Relaxed structures from a DFT study of an O vacancy near the interface of orthorhombic Hf0.5Zr0.5O2(100) on amorphous Al2O3

They can include metastable forms and reference structures, such as a clean host or a free molecule. Learned potentials proposed many of the starting structures, and made any amorphous part.

A reaction's end (Al54H2Hf25O180Zr25, charge +2), relaxed in r2SCAN:
286
Lattice="11.3069 0 0 0.0483 11.343 0 0 0 24.4208" pbc="T T T"
O 6.197 1.58 0.095
O 7.099 3.96 0.067
O 3.614 8.182 0.103
O 7.49 8.71 0.11
O 4.482 10.766 0.085
O 1.389 3.405 0.171
O 4.681 4.474 0.215
O 8.61 6.126 0.15
O 10.066 10.089 0.371
O 8.94 2.168 0.456
O 11.117 6.45 0.513
O 1.798 10.983 0.525
Zr 6.417 11.079 0.925
Zr 4.133 6.381 1.038
Zr 1.904 1.641 1.136
Zr 8.859 4.263 1.138
Zr 11.087 8.326 1.214
Hf 5.535 3.034 1.449
Hf 1.067 5.066 1.408
Hf 3.239 9.73 1.449
Hf 9.861 0.621 1.532
Hf 7.532 7.22 1.488
O 3.78 1.811 1.809
O 8.161 10.946 1.963
O 10.643 4.026 2.062
O 1.535 8.593 2.058
O 5.917 6.172 2.22
O 9.43 7.925 2.408
O 0.4 1.137 2.493
O 2.786 5.638 2.521
O 5.075 10.211 2.469
O 7.302 3.411 2.562
O 6.061 1.21 2.699
O 3.853 7.998 2.728
O 1.623 3.391 2.783
O 8.362 5.676 2.787
O 10.569 10.273 2.848
O 0.363 6.398 3.101
O 7.083 8.541 3.103
O 2.633 10.938 3.121
O 9.381 1.763 3.204
O 4.868 3.935 3.214
Zr 4.34 0.645 3.704
Zr 8.791 9.664 3.686
Zr 11.135 2.893 3.769
Zr 6.581 5.131 3.846
Zr 2.101 7.431 3.772
Hf 7.546 1.848 4.056
Hf 3.061 4.088 4.095
Hf 9.869 6.38 4.058
Hf 5.312 8.663 4.072
Hf 0.793 10.902 4.083
O 3.165 2.024 4.631
O 0.933 8.864 4.644
O 7.707 11.12 4.626
O 9.992 4.346 4.66
O 5.432 6.621 4.693
O 0.14 1.281 5.133
O 2.404 5.827 5.124
O 9.205 8.103 5.084
O 4.678 10.397 5.129
O 6.929 3.536 5.184
O 5.788 1.311 5.362
O 1.293 3.558 5.404
O 8.078 5.841 5.38
O 3.538 8.137 5.384
O 10.354 10.38 5.43
O 8.839 2.03 5.825
O 4.332 4.297 5.841
O 11.119 6.575 5.817
O 6.609 8.857 5.809
O 2.075 11.082 5.846
Zr 1.944 1.792 6.391
Zr 8.741 4.09 6.391
Zr 4.218 6.373 6.384
Zr 11.002 8.64 6.383
Zr 6.501 10.911 6.367
Hf 9.978 0.623 6.71
Hf 5.484 2.88 6.717
Hf 0.965 5.154 6.7
Hf 7.756 7.433 6.69
Hf 3.259 9.709 6.733
O 3.78 1.713 7.306
O 10.575 4.013 7.315
O 6.068 6.274 7.257
O 1.534 8.597 7.309
O 8.311 10.824 7.307
O 2.725 5.672 7.71
O 0.449 1.113 7.75
O 7.242 3.422 7.758
O 9.512 7.956 7.75
O 5.05 10.209 7.824
O 6.147 1.163 8.023
O 1.613 3.395 8.044
O 8.442 5.673 7.995
O 3.916 7.961 8.014
O 10.64 10.205 8.041
O 9.394 1.796 8.479
O 4.889 3.996 8.492
O 0.387 6.296 8.472
O 7.154 8.515 8.472
O 2.687 10.802 8.53
Zr 4.392 0.598 9.034
Zr 11.102 2.887 9.029
Zr 6.594 5.179 8.986
Zr 2.131 7.397 8.992
Zr 8.823 9.73 9.059
Hf 3.085 4.021 9.343
Hf 9.886 6.399 9.303
Hf 0.815 10.817 9.289
Hf 7.581 1.907 9.372
Hf 5.368 8.608 9.4
O 3.198 1.986 9.938
O 5.393 6.575 9.888
O 0.911 8.796 9.94
O 10.087 4.402 10.033
O 7.741 11.231 9.959
O 2.475 5.748 10.236
O 0.164 1.194 10.316
O 7.023 3.631 10.349
O 9.304 8.118 10.385
O 8.058 5.919 10.537
O 4.746 10.348 10.566
O 5.747 1.39 10.704
O 1.298 3.491 10.712
O 3.502 8.089 10.682
O 10.33 10.425 10.664
O 6.847 8.956 11.025
O 8.888 2.095 11.144
O 2.076 10.904 11.227
O 4.371 4.257 11.259
O 11.048 6.63 11.252
Zr 1.897 1.564 11.51
Zr 4.06 6.282 11.637
Zr 11.048 8.722 11.623
Zr 8.606 4.188 11.657
Zr 6.567 10.917 11.673
Hf 7.869 7.401 11.846
Hf 0.732 5.026 11.897
Hf 10.036 0.727 12.044
Hf 3.398 9.567 12.123
Hf 5.317 2.739 12.247
O 5.927 6.998 12.403
O 10.392 4.119 12.71
O 2.265 5.969 12.692
O 8.471 10.825 12.658
O 3.41 1.961 12.772
O 1.426 8.599 12.833
O 0.41 1.639 12.913
O 7.108 3.384 12.992
O 8.243 5.801 13.128
O 6.06 0.891 13.206
O 9.411 8.208 13.2
O 5.274 9.684 13.284
O 10.942 10.364 13.291
O 3.715 7.686 13.422
O 9.466 1.923 13.889
O 1.337 3.898 13.864
Al 5.408 7.736 13.938
O 2.89 10.446 13.909
Al 10.98 2.955 13.972
Al 9.297 9.926 14.01
O 4.394 3.781 14.135
Al 2.03 7.15 14.067
Al 2.853 2.908 14.176
H 7.431 8.021 14.212
Al 7.964 2.677 14.35
Al 1.212 9.912 14.254
H 7.154 8.696 14.407
O 0.234 6.397 14.49
Al 6.468 0.241 14.795
Al 7.631 5.63 14.784
O 5.876 6.056 14.773
Al 10.082 7.368 14.766
Al 4.232 9.959 15.036
Al 4.416 5.135 15.223
O 7.919 10.447 15.153
O 2.716 5.8 15.304
O 1.64 8.422 15.32
O 8.141 4.075 15.424
Al 0.944 4.966 15.414
O 10.184 9.039 15.445
O 7.086 1.709 15.454
O 2.248 2.164 15.549
O 5.272 8.479 15.529
O 10.818 3.832 15.609
O 8.784 6.647 15.703
O 0.806 10.987 15.667
O 5.147 11.281 15.809
Al 1.626 0.951 16.541
O 3.266 9.949 16.541
Al 9.396 3.899 16.713
Al 11.1 9.962 16.671
Al 8.244 10.234 16.921
O 4.393 4.854 16.963
Al 2.269 8.63 16.982
Al 6.074 8.101 17.081
Al 7.336 1.925 17.161
O 1.164 5.231 17.228
O 9.078 2.258 17.337
O 7.819 8.591 17.328
O 6.616 6.405 17.43
O 9.823 10.842 17.439
Al 4.357 11.021 17.505
Al 2.906 5.639 17.55
O 7.292 0.217 17.687
Al 8.535 6.864 17.696
O 2.802 0.679 17.842
O 0.429 1.345 17.794
O 6.439 3.193 17.786
O 3.145 7.36 17.777
Al 5.904 4.806 17.91
O 0.801 9.178 17.87
O 9.031 5.072 17.972
O 5.327 9.417 17.955
O 10.33 7.184 18.221
Al 10.07 1.111 18.33
Al 0.189 5.865 18.581
O 5.083 0.335 18.988
Al 1.642 1.097 19.183
O 3.124 5.345 19.341
Al 0.057 8.334 19.32
Al 6.902 0.105 19.416
O 1.223 6.99 19.471
Al 5.015 9.207 19.647
O 1.69 2.855 19.748
O 5.857 4.897 19.67
O 7.989 6.792 19.697
O 10.219 2.161 19.809
O 10.858 4.766 19.794
Al 3.066 7.239 19.795
O 8.856 0.211 19.881
O 5.014 7.464 19.863
O 3.236 9.192 19.864
Al 9.051 5.137 19.974
O 0.531 11.188 19.989
O 9.828 8.902 20.136
O 6.851 1.619 20.333
O 8.11 3.716 20.311
Al 3.07 3.873 20.271
Al 6.313 6.422 20.333
O 6.447 10.032 20.342
Al 4.44 1.072 20.439
O 4.463 2.823 20.352
Al 0.108 3.236 20.429
O 2.766 0.538 20.498
Al 6.28 3.358 20.514
Al 8.62 2.006 20.625
Al 2.056 10.24 20.749
Al 10.261 10.588 20.658
O 0.825 8.934 20.973
Al 8.903 7.703 21.145
O 9.304 6 21.575
O 3.035 7.174 21.801
O 5.005 0.296 21.954
O 2.531 4.299 21.952
O 7.734 8.707 22.037
O 0.233 2.779 22.134
O 6.414 6.238 22.072
Al 6.327 10.306 22.095
O 6.251 3.491 22.308
O 8.754 2.054 22.389
O 0.459 6.351 22.437
Al 0.269 8.109 22.412
O 2.773 10.108 22.422
O 10.276 10.581 22.405
O 5.288 8.898 22.523
Al 2.122 5.904 22.642
Al 3.586 8.563 22.797
Al 1.807 2.987 22.929
O 9.863 7.996 22.904
Al 3.648 0.145 23.102
Al 6.573 7.777 23.097
Al 10.052 6.004 23.293
O 2.738 1.602 23.397
Al 7.332 2.469 23.431
Al 10.194 2.472 23.404
Al 6.048 4.964 23.404
Al 8.839 9.59 23.402
O 7.438 10.887 23.369
O 10.024 4.225 23.773
O 0.81 8.944 23.827
Al 0.242 10.686 23.813
O 11.139 1.105 24.234
O 5.911 6.682 24.324
O 2.404 5.841 24.373

A reaction's end (Al54H2Hf25O180Zr25, charge +2), relaxed in HSE06:
286
Lattice="11.3069 0 0 0.0483 11.343 0 0 0 24.4208" pbc="T T T"
O 6.206 1.582 0.111
O 7.1 3.957 0.091
O 3.619 8.17 0.119
O 7.523 8.67 0.096
O 4.479 10.764 0.096
O 1.388 3.383 0.19
O 4.692 4.483 0.228
O 8.621 6.104 0.174
O 10.063 10.073 0.385
O 8.931 2.177 0.457
O 11.126 6.454 0.519
O 1.791 10.984 0.529
Zr 6.401 11.097 0.935
Zr 4.139 6.374 1.043
Zr 1.901 1.623 1.143
Zr 8.857 4.259 1.147
Zr 11.086 8.312 1.218
Hf 1.068 5.062 1.416
Hf 9.852 0.618 1.542
Hf 5.531 3.037 1.462
Hf 7.537 7.219 1.495
Hf 3.231 9.728 1.458
O 3.766 1.822 1.824
O 8.143 10.955 1.965
O 10.633 4.049 2.079
O 1.516 8.614 2.073
O 5.904 6.206 2.238
O 9.431 7.936 2.421
O 0.393 1.154 2.496
O 2.779 5.657 2.525
O 5.063 10.229 2.478
O 7.289 3.426 2.578
O 6.043 1.223 2.708
O 3.833 8.017 2.744
O 1.606 3.412 2.797
O 8.345 5.681 2.798
O 10.538 10.306 2.866
O 0.358 6.423 3.101
O 7.078 8.557 3.107
O 2.627 10.962 3.119
O 9.373 1.785 3.199
O 4.863 3.964 3.214
Zr 4.324 0.656 3.708
Zr 8.771 9.675 3.687
Zr 11.12 2.909 3.768
Zr 6.564 5.147 3.848
Zr 2.086 7.443 3.774
Hf 7.536 1.864 4.063
Hf 3.051 4.105 4.102
Hf 9.858 6.395 4.062
Hf 5.302 8.672 4.08
Hf 0.782 10.914 4.089
O 3.167 2.043 4.641
O 7.708 11.133 4.637
O 9.989 4.364 4.669
O 5.432 6.638 4.711
O 0.932 8.881 4.655
O 0.134 1.303 5.13
O 2.393 5.848 5.124
O 9.194 8.127 5.091
O 4.674 10.415 5.136
O 6.918 3.562 5.191
O 5.787 1.326 5.362
O 1.288 3.572 5.405
O 8.072 5.862 5.388
O 3.533 8.15 5.39
O 10.359 10.395 5.434
O 8.828 2.064 5.818
O 4.324 4.33 5.84
O 11.106 6.606 5.81
O 6.595 8.884 5.826
O 2.071 11.113 5.847
Zr 1.928 1.81 6.384
Zr 8.723 4.113 6.387
Zr 4.205 6.392 6.388
Zr 10.985 8.654 6.372
Zr 6.489 10.93 6.366
Hf 9.962 0.645 6.699
Hf 5.472 2.905 6.717
Hf 0.938 5.172 6.699
Hf 7.731 7.448 6.707
Hf 3.243 9.723 6.739
O 3.762 1.746 7.306
O 10.547 4.037 7.305
O 6.049 6.306 7.267
O 1.506 8.63 7.311
O 8.298 10.846 7.304
O 0.432 1.14 7.739
O 2.698 5.704 7.703
O 7.233 3.454 7.765
O 9.489 7.994 7.768
O 5.033 10.241 7.839
O 6.131 1.187 8.004
O 1.577 3.424 8.035
O 8.413 5.711 8.005
O 3.882 7.992 8.01
O 10.629 10.227 8.02
O 9.38 1.817 8.464
O 4.88 4.03 8.48
O 0.342 6.333 8.458
O 7.143 8.553 8.519
O 2.675 10.825 8.539
Zr 4.374 0.633 9.016
Zr 11.068 2.92 9.012
Zr 6.587 5.205 9
Zr 2.084 7.416 8.97
Zr 8.842 9.741 9.03
Hf 3.066 4.047 9.326
Hf 9.843 6.432 9.34
Hf 0.786 10.851 9.275
Hf 7.564 1.937 9.36
Hf 5.341 8.639 9.411
O 5.363 6.607 9.847
O 3.16 2.001 9.902
O 7.723 11.216 9.937
O 10.048 4.423 10.002
O 0.899 8.825 9.953
O 2.409 5.768 10.219
O 0.135 1.238 10.297
O 7 3.654 10.354
O 9.235 8.163 10.439
O 5.735 1.42 10.646
O 8.034 5.942 10.569
O 3.477 8.103 10.638
O 4.694 10.407 10.627
O 10.324 10.448 10.635
O 1.274 3.526 10.697
O 8.852 2.098 11.128
O 4.296 4.263 11.209
O 11.048 6.668 11.234
O 6.659 8.94 11.175
O 1.978 10.949 11.22
Zr 1.861 1.641 11.47
Zr 4.06 6.294 11.576
Zr 10.994 8.753 11.621
Zr 6.596 11.007 11.63
Zr 8.605 4.219 11.658
Hf 0.77 5.091 11.887
Hf 10.027 0.751 12.047
Hf 7.788 7.421 11.964
Hf 3.229 9.595 12.007
Hf 5.332 2.79 12.221
O 5.883 6.633 12.386
O 8.478 10.825 12.64
O 3.397 1.95 12.71
O 10.429 4.145 12.652
O 2.316 6.032 12.687
O 1.445 8.627 12.804
O 0.414 1.66 12.901
O 7.111 3.462 12.984
O 6.14 1.043 13.134
O 8.331 5.787 13.145
O 9.451 8.205 13.203
O 10.953 10.362 13.278
O 3.873 7.787 13.366
O 5.672 10.058 13.555
H 6.319 9.325 13.658
O 9.464 1.958 13.825
O 1.365 3.913 13.828
H 7.091 8.095 13.791
Al 10.98 2.994 13.932
O 3.019 10.364 13.884
Al 5.525 7.375 14.004
Al 9.295 9.899 14.013
Al 2.839 2.861 14.133
O 4.394 3.701 14.121
Al 2.134 7.158 14.072
Al 7.927 2.634 14.306
Al 1.267 9.894 14.253
O 0.288 6.406 14.482
Al 6.44 0.159 14.699
Al 7.721 5.576 14.788
Al 10.109 7.353 14.752
O 5.932 5.846 14.86
Al 4.293 9.86 15.098
O 7.966 10.427 15.148
Al 4.425 4.99 15.274
O 2.785 5.78 15.27
O 1.729 8.412 15.303
O 7.101 1.623 15.411
O 8.186 4.007 15.407
Al 0.985 4.971 15.395
O 10.248 9.017 15.43
O 2.243 2.15 15.523
O 5.31 8.354 15.493
O 10.855 3.836 15.583
O 8.847 6.601 15.718
O 0.871 10.955 15.662
O 5.171 11.242 15.834
Al 1.653 0.944 16.54
O 3.312 9.895 16.577
Al 9.429 3.86 16.696
Al 11.136 9.943 16.662
Al 8.273 10.213 16.9
O 4.394 4.785 17.013
Al 2.3 8.586 16.998
Al 7.37 1.879 17.108
Al 6.139 8.07 17.061
O 1.207 5.22 17.219
O 9.115 2.217 17.312
O 7.872 8.56 17.317
O 6.652 6.377 17.445
O 9.858 10.812 17.434
Al 4.395 11.009 17.502
Al 2.935 5.601 17.612
O 7.335 0.191 17.696
O 6.494 3.171 17.719
Al 8.577 6.826 17.688
O 2.831 0.665 17.83
O 0.456 1.307 17.799
O 3.171 7.318 17.797
Al 5.95 4.769 17.907
O 0.822 9.133 17.857
O 5.381 9.374 17.945
O 9.077 5.033 17.965
O 10.356 7.148 18.241
Al 10.089 1.079 18.326
Al 0.214 5.833 18.58
O 5.11 0.312 18.985
Al 1.668 1.06 19.183
Al 0.081 8.3 19.324
Al 6.926 0.083 19.416
O 3.141 5.314 19.388
O 1.248 6.959 19.473
Al 5.046 9.166 19.633
O 5.893 4.853 19.667
O 8.017 6.753 19.705
O 10.238 2.128 19.806
O 1.714 2.815 19.768
O 10.887 4.732 19.795
Al 3.089 7.215 19.822
O 8.88 0.183 19.895
O 5.038 7.428 19.881
O 3.267 9.157 19.87
Al 9.081 5.11 19.976
O 0.559 11.152 19.995
O 9.859 8.87 20.148
O 6.87 1.596 20.34
O 8.138 3.689 20.323
Al 3.087 3.835 20.304
Al 6.341 6.383 20.334
Al 4.468 1.041 20.441
O 4.486 2.794 20.38
Al 0.125 3.2 20.432
O 6.449 10.02 20.352
O 2.796 0.498 20.488
Al 6.308 3.332 20.543
Al 8.641 1.977 20.631
Al 10.285 10.556 20.663
Al 2.084 10.205 20.752
O 0.851 8.904 20.979
Al 8.922 7.675 21.15
O 9.333 5.977 21.579
O 3.053 7.153 21.821
O 5.011 0.278 21.967
O 2.533 4.275 21.973
O 7.751 8.687 22.031
O 0.234 2.765 22.144
O 6.435 6.216 22.077
Al 6.328 10.288 22.105
O 6.278 3.481 22.331
O 8.764 2.038 22.398
Al 0.275 8.102 22.423
O 2.79 10.083 22.428
O 10.287 10.55 22.411
O 0.475 6.346 22.455
O 5.306 8.877 22.542
Al 2.131 5.888 22.656
Al 3.606 8.544 22.81
Al 1.801 2.97 22.947
O 9.87 7.973 22.913
Al 3.647 0.13 23.104
Al 6.595 7.755 23.096
Al 10.064 5.995 23.302
O 2.73 1.583 23.409
Al 10.196 2.469 23.414
Al 6.063 4.958 23.418
Al 8.839 9.565 23.407
O 7.426 10.857 23.394
Al 7.358 2.466 23.458
O 10.031 4.219 23.794
O 0.804 8.938 23.844
Al 0.229 10.674 23.826
O 11.122 1.093 24.246
O 5.919 6.67 24.329
O 2.415 5.822 24.385

A reaction's end (Al54H2Hf25O180Zr25, charge +2), relaxed in HSE06:
286
Lattice="11.3069 0 0 0.0483 11.343 0 0 0 24.4208" pbc="T T T"
O 6.206 1.587 0.106
O 7.102 3.963 0.079
O 3.616 8.175 0.11
O 7.514 8.681 0.095
O 4.48 10.77 0.088
O 1.387 3.39 0.183
O 4.693 4.488 0.226
O 8.621 6.108 0.167
O 10.064 10.077 0.384
O 8.941 2.18 0.458
O 11.127 6.458 0.515
O 1.796 10.988 0.521
Zr 6.405 11.099 0.932
Zr 4.14 6.378 1.04
Zr 1.906 1.63 1.135
Zr 8.862 4.258 1.143
Zr 11.091 8.316 1.216
Hf 1.07 5.065 1.411
Hf 9.858 0.621 1.539
Hf 5.535 3.04 1.458
Hf 7.541 7.218 1.489
Hf 3.235 9.731 1.451
O 3.771 1.824 1.818
O 8.147 10.961 1.961
O 10.638 4.051 2.078
O 1.523 8.615 2.07
O 5.915 6.199 2.232
O 9.438 7.933 2.412
O 0.401 1.151 2.489
O 2.786 5.652 2.517
O 5.07 10.226 2.466
O 7.298 3.422 2.567
O 6.049 1.223 2.708
O 3.841 8.013 2.735
O 1.615 3.408 2.793
O 8.357 5.679 2.793
O 10.544 10.304 2.868
O 0.37 6.423 3.096
O 7.087 8.559 3.093
O 2.636 10.96 3.113
O 9.385 1.788 3.197
O 4.874 3.962 3.211
Zr 4.334 0.647 3.705
Zr 8.778 9.666 3.682
Zr 11.134 2.901 3.766
Zr 6.58 5.138 3.843
Zr 2.098 7.439 3.77
Hf 7.55 1.855 4.059
Hf 3.064 4.096 4.097
Hf 9.873 6.386 4.06
Hf 5.314 8.665 4.071
Hf 0.792 10.908 4.087
O 3.189 2.038 4.641
O 7.73 11.13 4.634
O 10.015 4.358 4.673
O 5.453 6.633 4.704
O 0.952 8.877 4.655
O 0.152 1.296 5.127
O 2.412 5.84 5.114
O 9.214 8.118 5.079
O 4.689 10.405 5.122
O 6.936 3.549 5.178
O 5.805 1.311 5.369
O 1.309 3.562 5.409
O 8.09 5.846 5.38
O 3.551 8.14 5.387
O 10.383 10.386 5.447
O 8.853 2.053 5.818
O 4.345 4.321 5.836
O 11.131 6.598 5.81
O 6.624 8.879 5.799
O 2.094 11.108 5.838
Zr 1.949 1.799 6.386
Zr 8.745 4.097 6.386
Zr 4.223 6.38 6.379
Zr 11.009 8.647 6.381
Zr 6.508 10.914 6.364
Hf 9.981 0.634 6.709
Hf 5.484 2.888 6.714
Hf 0.965 5.164 6.696
Hf 7.758 7.441 6.688
Hf 3.26 9.718 6.731
O 3.775 1.743 7.319
O 10.571 4.039 7.325
O 6.066 6.302 7.264
O 1.53 8.629 7.32
O 8.309 10.851 7.314
O 0.453 1.132 7.739
O 7.244 3.436 7.741
O 2.722 5.697 7.691
O 9.515 7.971 7.744
O 5.049 10.228 7.812
O 6.138 1.176 8.026
O 1.61 3.413 8.045
O 8.438 5.687 7.989
O 3.911 7.976 8.014
O 10.634 10.221 8.046
O 9.405 1.82 8.47
O 4.899 4.021 8.485
O 0.396 6.32 8.466
O 7.164 8.545 8.463
O 2.696 10.827 8.523
Zr 4.392 0.606 9.029
Zr 11.106 2.896 9.019
Zr 6.601 5.187 8.976
Zr 2.135 7.404 8.983
Zr 8.829 9.736 9.05
Hf 3.095 4.021 9.339
Hf 9.891 6.404 9.3
Hf 0.821 10.817 9.286
Hf 7.588 1.909 9.364
Hf 5.374 8.613 9.397
O 5.42 6.586 9.89
O 0.928 8.805 9.949
O 3.219 1.996 9.95
O 10.115 4.414 10.041
O 7.758 11.234 9.964
O 2.514 5.762 10.211
O 0.177 1.205 10.3
O 7.058 3.645 10.315
O 9.306 8.129 10.378
O 8.075 5.92 10.528
O 4.758 10.36 10.557
O 5.763 1.397 10.707
O 1.312 3.502 10.703
O 3.519 8.095 10.674
O 10.348 10.427 10.661
O 6.845 8.966 11.022
O 8.9 2.107 11.133
O 11.055 6.645 11.239
O 2.09 10.927 11.222
O 4.388 4.268 11.268
Zr 1.892 1.577 11.498
Zr 8.604 4.184 11.643
Zr 4.059 6.29 11.623
Zr 11.048 8.724 11.614
Zr 6.573 10.921 11.66
Hf 7.859 7.399 11.836
Hf 0.715 5.026 11.889
Hf 10.036 0.729 12.039
Hf 3.396 9.569 12.121
Hf 5.296 2.729 12.262
O 5.922 7.002 12.401
O 10.382 4.129 12.705
O 2.257 5.972 12.666
O 8.47 10.832 12.655
O 3.388 1.968 12.774
O 1.421 8.604 12.824
O 0.405 1.653 12.891
O 7.108 3.369 12.971
O 8.229 5.794 13.109
O 6.05 0.875 13.199
O 9.406 8.206 13.188
O 5.265 9.677 13.285
O 10.938 10.359 13.283
O 3.71 7.677 13.405
O 9.469 1.927 13.875
O 1.327 3.903 13.859
Al 5.399 7.73 13.934
O 2.887 10.431 13.91
Al 10.975 2.963 13.962
Al 9.294 9.922 14.001
Al 2.027 7.142 14.053
Al 2.833 2.905 14.183
O 4.381 3.763 14.151
H 7.427 8.007 14.24
Al 7.963 2.67 14.333
Al 1.209 9.898 14.253
H 7.146 8.695 14.387
O 0.228 6.399 14.481
Al 6.465 0.228 14.788
Al 7.625 5.622 14.766
O 5.868 6.044 14.766
Al 10.074 7.366 14.753
Al 4.229 9.946 15.034
O 7.918 10.438 15.147
Al 4.405 5.129 15.224
O 2.708 5.792 15.287
O 1.642 8.411 15.312
O 7.095 1.695 15.44
O 8.139 4.068 15.405
Al 0.938 4.972 15.408
O 10.182 9.034 15.432
O 2.216 2.155 15.544
O 5.265 8.465 15.528
O 10.812 3.837 15.601
O 8.777 6.641 15.686
O 0.805 10.97 15.667
O 5.148 11.265 15.806
Al 1.619 0.937 16.543
O 3.267 9.935 16.543
Al 9.388 3.896 16.7
Al 11.095 9.951 16.666
Al 8.241 10.229 16.914
O 4.385 4.863 16.966
Al 2.264 8.618 16.976
Al 7.339 1.923 17.148
Al 6.074 8.097 17.076
O 1.161 5.233 17.224
O 9.08 2.255 17.331
O 7.817 8.585 17.319
O 6.614 6.404 17.434
O 9.819 10.832 17.433
Al 4.356 11.01 17.503
Al 2.898 5.633 17.567
O 7.296 0.217 17.686
O 6.444 3.2 17.747
Al 8.53 6.854 17.694
O 2.798 0.668 17.838
O 0.425 1.318 17.803
O 3.133 7.352 17.784
Al 5.902 4.804 17.907
O 0.792 9.159 17.862
O 9.034 5.067 17.961
O 5.329 9.408 17.96
O 10.322 7.174 18.229
Al 10.061 1.099 18.332
Al 0.181 5.857 18.579
O 5.082 0.339 18.979
Al 1.639 1.077 19.185
Al 0.055 8.322 19.322
Al 6.893 0.103 19.413
O 3.116 5.332 19.351
O 1.217 6.978 19.471
O 5.86 4.883 19.668
O 7.989 6.777 19.702
Al 5.014 9.19 19.651
O 10.215 2.149 19.811
O 1.689 2.836 19.758
O 10.855 4.749 19.787
Al 3.059 7.231 19.801
O 8.858 0.204 19.882
O 5.014 7.449 19.868
O 3.238 9.174 19.872
Al 9.051 5.13 19.973
O 0.533 11.171 20.002
O 9.833 8.89 20.143
O 6.85 1.617 20.331
O 8.111 3.709 20.314
Al 3.064 3.86 20.282
Al 6.314 6.408 20.336
O 6.429 10.038 20.348
Al 4.439 1.062 20.438
O 4.462 2.815 20.368
Al 0.105 3.222 20.43
O 2.768 0.518 20.492
Al 6.281 3.353 20.53
Al 8.618 1.999 20.629
Al 10.26 10.574 20.664
Al 2.058 10.223 20.754
O 0.825 8.921 20.977
Al 8.905 7.692 21.151
O 9.312 5.992 21.574
O 3.034 7.165 21.809
O 4.996 0.291 21.958
O 2.517 4.29 21.958
O 7.734 8.703 22.028
O 0.225 2.775 22.138
O 6.417 6.233 22.075
Al 6.315 10.301 22.104
O 6.26 3.494 22.321
O 8.75 2.052 22.394
O 0.461 6.351 22.449
Al 0.263 8.107 22.418
O 2.774 10.095 22.426
O 10.267 10.563 22.411
O 5.29 8.887 22.529
Al 2.12 5.898 22.651
Al 3.589 8.552 22.802
Al 1.795 2.98 22.937
O 9.858 7.984 22.904
Al 3.637 0.138 23.103
Al 6.581 7.771 23.096
Al 10.054 5.999 23.297
O 2.727 1.595 23.403
Al 7.34 2.478 23.444
Al 10.189 2.472 23.41
Al 6.058 4.968 23.415
Al 8.832 9.576 23.406
O 7.418 10.867 23.389
O 10.028 4.223 23.786
O 0.798 8.942 23.836
Al 0.226 10.678 23.821
O 11.124 1.096 24.237
O 5.918 6.679 24.328
O 2.415 5.829 24.377
